Relaxed structures: Fm-3m Co2MnSi(110) on Pm-3m MgAg(110)

2 cells of Co2MnSi(110) on 3 of MgAg(110), with [001] along [1-11]; the film is strained by +2.1% and +2.1% in the plane and −2.3% along its normal. The learned potential PET-MAD placed the film on the substrate, for up to three pairs of terminations. DFT then relaxed up to 6 Å on each side of the interface, with the rest of the substrate held and the rest of the film rigid, and the same atoms of each slab alone.

The interface (15 Ag, 24 Co, 15 Mg, 12 Mn and 12 Si atoms), relaxed in r2SCAN+rVV10:
78
Lattice="3.2858 4.6468 0 -6.5716 4.6468 0 0 0 34.56" pbc="T T F"
Mg 0.001 0.001 6.688
Mg -3.285 4.648 6.688
Mg 0.001 4.648 6.688
Ag -1.642 2.325 6.904
Ag 1.644 2.325 6.904
Ag -1.642 6.972 6.904
Ag -4.929 4.645 9.045
Ag -1.643 4.645 9.045
Ag 1.643 4.645 9.045
Mg 0.001 2.321 9.12
Mg -3.285 6.968 9.12
Mg 0.001 6.968 9.12
Mg 0 0 11.384
Ag -1.643 2.323 11.384
Ag 1.643 2.323 11.384
Mg -3.286 4.647 11.384
Mg 0 4.647 11.384
Ag -1.643 6.97 11.384
Ag 1.648 4.652 13.745
Mg -3.257 6.984 13.724
Mg -0.033 6.958 13.725
Mg 0.002 2.33 13.759
Ag -1.667 4.621 13.754
Ag -4.911 4.672 13.753
Mg 0.038 0.17 16.032
Mg -0.036 4.505 16.027
Ag -1.828 2.277 16.083
Mg -3.288 4.657 16.088
Ag -4.742 7.045 16.088
Ag -1.647 6.982 16.11
Co -0.78 1.235 18.374
Co 0.749 3.439 18.373
Co -4.088 3.554 18.362
Co -2.516 5.773 18.361
Mn -0.007 5.856 18.357
Mn -3.31 8.116 18.361
Si -1.645 3.525 18.486
Si -4.958 5.8 18.488
Co -2.48 2.345 20.347
Co -5.777 4.645 20.344
Mn -3.301 4.663 20.337
Co -0.826 4.679 20.342
Si 1.627 4.663 20.272
Co -4.124 6.982 20.348
Si -1.659 6.986 20.301
Mn -0.017 2.338 20.355
Co -0.852 1.16 22.278
Co -4.134 3.489 22.274
Si -1.657 3.506 22.285
Co 0.817 3.52 22.278
Si -4.948 5.821 22.286
Co -2.472 5.839 22.274
Mn -0.014 5.828 22.287
Mn -3.305 8.145 22.287
Co -2.479 2.338 24.225
Mn -0.015 2.338 24.225
Co -5.765 4.662 24.225
Mn -3.301 4.662 24.225
Co -0.836 4.662 24.225
Si 1.628 4.662 24.225
Co -4.122 6.985 24.225
Si -1.658 6.985 24.225
Co -0.836 1.177 26.149
Co -4.122 3.5 26.149
Si -1.658 3.5 26.149
Co 0.807 3.5 26.149
Si -4.944 5.824 26.149
Co -2.479 5.824 26.149
Mn -0.015 5.824 26.149
Mn -3.301 8.147 26.149
Co -2.479 2.338 28.074
Mn -0.015 2.338 28.074
Co -5.765 4.662 28.074
Mn -3.301 4.662 28.074
Co -0.836 4.662 28.074
Si 1.628 4.662 28.074
Co -4.122 6.985 28.074
Si -1.658 6.985 28.074

The strained slab of Fm-3m Co2MnSi(110) alone (24 Co, 12 Mn and 12 Si atoms), relaxed in r2SCAN+rVV10:
48
Lattice="3.2858 4.6468 0 -6.5716 4.6468 0 0 0 23.04" pbc="T T F"
Mn -0.009 5.826 6.586
Mn -3.294 8.149 6.586
Co -0.784 1.244 6.66
Co 0.767 3.437 6.66
Si -1.651 3.502 6.74
Co -4.07 3.567 6.66
Si -4.937 5.826 6.74
Co -2.519 5.76 6.66
Si 1.634 4.664 8.541
Si -1.651 6.987 8.541
Co -2.478 2.333 8.607
Mn -0.008 2.341 8.612
Co -5.764 4.657 8.607
Mn -3.294 4.664 8.612
Co -0.825 4.671 8.607
Co -4.111 6.994 8.607
Co -0.841 1.163 10.537
Co -4.127 3.486 10.537
Si -1.651 3.502 10.535
Co 0.824 3.518 10.537
Si -4.937 5.826 10.535
Co -2.461 5.842 10.537
Mn -0.009 5.825 10.544
Mn -3.294 8.149 10.544
Co -2.473 2.341 12.482
Mn -0.008 2.341 12.482
Co -5.759 4.664 12.482
Mn -3.294 4.664 12.482
Co -0.83 4.664 12.482
Si 1.634 4.664 12.482
Co -4.116 6.987 12.482
Si -1.651 6.987 12.482
Co -0.83 1.179 14.407
Co -4.116 3.502 14.407
Si -1.651 3.502 14.407
Co 0.813 3.502 14.407
Si -4.937 5.826 14.407
Co -2.473 5.826 14.407
Mn -0.009 5.826 14.407
Mn -3.294 8.149 14.407
Co -2.473 2.341 16.331
Mn -0.008 2.341 16.331
Co -5.759 4.664 16.331
Mn -3.294 4.664 16.331
Co -0.83 4.664 16.331
Si 1.634 4.664 16.331
Co -4.116 6.987 16.331
Si -1.651 6.987 16.331
